Relaxed crystal structures

La5RhSn4 (Cmcm), relaxed in r2SCAN:
{"group": "Cmcm", "cell": {"a": 4.632, "b": 11.823, "c": 22.441}, "sites": [["La", "4c", 0, 0.1602, 0.25], ["La", "8f", 0, 0.8673, 0.3366], ["La", "8f", 0, 0.1384, 0.4497], ["Rh", "4c", 0, 0.4103, 0.25], ["Sn", "8f", 0, 0.5774, 0.3458], ["Sn", "8f", 0, 0.4184, 0.4479]]}

Co3RhSn4 (P-62m), relaxed in r2SCAN:
{"group": "P-62m", "cell": {"a": 10.674, "c": 4.331}, "sites": [["Rh", "3f", 0.2497, 0, 0], ["Co", "3f", 0.7387, 0, 0], ["Co", "6j", 0.2563, 0.5077, 0], ["Sn", "1a", 0, 0, 0], ["Sn", "3f", 0.4993, 0, 0], ["Sn", "2d", "1/3", "2/3", 0.5], ["Sn", "6k", 0.1744, 0.3395, 0.5]]}

Th4RhSn4 (P-43m), relaxed in r2SCAN:
{"group": "P-43m", "cell": {"a": 6.529}, "sites": [["Rh", "1a", 0, 0, 0], ["Sn", "4e", 0.2472, 0.2472, 0.2472], ["Th", "4e", 0.7446, 0.7446, 0.7446]]}

Y5RhSn4 (Cmcm), relaxed in r2SCAN:
{"group": "Cmcm", "cell": {"a": 4.325, "b": 11.295, "c": 21.74}, "sites": [["Y", "4c", 0, 0.1566, 0.25], ["Y", "8f", 0, 0.867, 0.3367], ["Y", "8f", 0, 0.1353, 0.449], ["Rh", "4c", 0, 0.4162, 0.25], ["Sn", "8f", 0, 0.5837, 0.3473], ["Sn", "8f", 0, 0.4099, 0.4484]]}

La4RhSn4 (C2/m), relaxed in r2SCAN:
{"group": "C2/m", "cell": {"a": 11.78, "b": 4.707, "c": 19.88, "beta": 105.33}, "sites": [["La", "4i", 0.1603, 0, 0.0585], ["La", "4i", 0.9419, 0, 0.1778], ["La", "4i", 0.2703, 0, 0.3041], ["La", "4i", 0.0362, 0, 0.4119], ["Rh", "4i", 0.7646, 0, 0.4127], ["Sn", "4i", 0.4362, 0, 0.0602], ["Sn", "4i", 0.6606, 0, 0.1777], ["Sn", "4i", 0.5644, 0, 0.3007], ["Sn", "4i", 0.3482, 0, 0.4744]]}

Y4RhSn4 (C2/m), relaxed in r2SCAN:
{"group": "C2/m", "cell": {"a": 11.18, "b": 4.496, "c": 18.957, "beta": 104.82}, "sites": [["Y", "4i", 0.1586, 0, 0.0577], ["Y", "4i", 0.9447, 0, 0.1765], ["Y", "4i", 0.2651, 0, 0.301], ["Y", "4i", 0.0361, 0, 0.4098], ["Rh", "4i", 0.7574, 0, 0.4118], ["Sn", "4i", 0.4313, 0, 0.0596], ["Sn", "4i", 0.6698, 0, 0.1768], ["Sn", "4i", 0.5522, 0, 0.298], ["Sn", "4i", 0.3566, 0, 0.4721]]}

Sc4RhSn4 (C2/m), relaxed in r2SCAN:
{"group": "C2/m", "cell": {"a": 10.641, "b": 4.28, "c": 18.255, "beta": 104.26}, "sites": [["Sc", "4i", 0.1511, 0, 0.0583], ["Sc", "4i", 0.9428, 0, 0.1737], ["Sc", "4i", 0.2494, 0, 0.3018], ["Sc", "4i", 0.0321, 0, 0.408], ["Rh", "4i", 0.7453, 0, 0.4058], ["Sn", "4i", 0.4224, 0, 0.0583], ["Sn", "4i", 0.6703, 0, 0.1765], ["Sn", "4i", 0.5299, 0, 0.2939], ["Sn", "4i", 0.3589, 0, 0.4716]]}

Sm4RhSn4 (C2/m), relaxed in r2SCAN:
{"group": "C2/m", "cell": {"a": 11.37, "b": 4.564, "c": 19.229, "beta": 105.02}, "sites": [["Sm", "4i", 0.16, 0, 0.0579], ["Sm", "4i", 0.9447, 0, 0.1769], ["Sm", "4i", 0.2674, 0, 0.3018], ["Sm", "4i", 0.0363, 0, 0.4102], ["Rh", "4i", 0.7601, 0, 0.4127], ["Sn", "4i", 0.434, 0, 0.0597], ["Sn", "4i", 0.668, 0, 0.1769], ["Sn", "4i", 0.5568, 0, 0.2988], ["Sn", "4i", 0.355, 0, 0.4728]]}

Sm4RhSn4 (C2/m), relaxed in PBEsol:
{"group": "C2/m", "cell": {"a": 11.243, "b": 4.513, "c": 19.009, "beta": 104.92}, "sites": [["Sm", "4i", 0.1609, 0, 0.0579], ["Sm", "4i", 0.945, 0, 0.1771], ["Sm", "4i", 0.2671, 0, 0.3017], ["Sm", "4i", 0.034, 0, 0.4094], ["Rh", "4i", 0.7592, 0, 0.4121], ["Sn", "4i", 0.4355, 0, 0.0597], ["Sn", "4i", 0.6684, 0, 0.1766], ["Sn", "4i", 0.5551, 0, 0.2983], ["Sn", "4i", 0.3551, 0, 0.4735]]}

Sm4RhSn4 (C2/m), relaxed in r2SCAN:
{"group": "C2/m", "cell": {"a": 11.382, "b": 4.551, "c": 38.529, "beta": 105.17}, "sites": [["Sm", "4i", 0.8904, 0, 0.0295], ["Sm", "4i", 0.2116, 0, 0.0883], ["Sm", "4i", 0.9958, 0, 0.1477], ["Sm", "4i", 0.3188, 0, 0.2096], ["Sm", "4i", 0.0881, 0, 0.2639], ["Sm", "4i", 0.0162, 0, 0.3542], ["Sm", "4i", 0.7847, 0, 0.4084], ["Sm", "4i", 0.1066, 0, 0.4699], ["Rh", "4i", 0.8102, 0, 0.2656], ["Rh", "4i", 0.2943, 0, 0.3519], ["Sn", "4i", 0.6159, 0, 0.0295], ["Sn", "4i", 0.4852, 0, 0.0888], ["Sn", "4i", 0.7195, 0, 0.1474], ["Sn", "4i", 0.6076, 0, 0.2083], ["Sn", "4i", 0.4079, 0, 0.2952], ["Sn", "4i", 0.6968, 0, 0.3227], ["Sn", "4i", 0.4954, 0, 0.4096], ["Sn", "4i", 0.3819, 0, 0.4708]]}

Sm4RhSn4 (Pnma), relaxed in r2SCAN:
{"group": "Pnma", "cell": {"a": 7.495, "b": 14.443, "c": 8.749}, "sites": [["Sm", "8d", 0.0015, 0.0848, 0.2002], ["Sm", "8d", 0.6868, 0.1336, 0.8473], ["Rh", "4c", 0.3631, 0.25, 0.0527], ["Sn", "4c", 0.2165, 0.25, 0.3396], ["Sn", "4c", 1.0385, 0.25, 0.9366], ["Sn", "8d", 0.3186, 0.0565, 0.967]]}
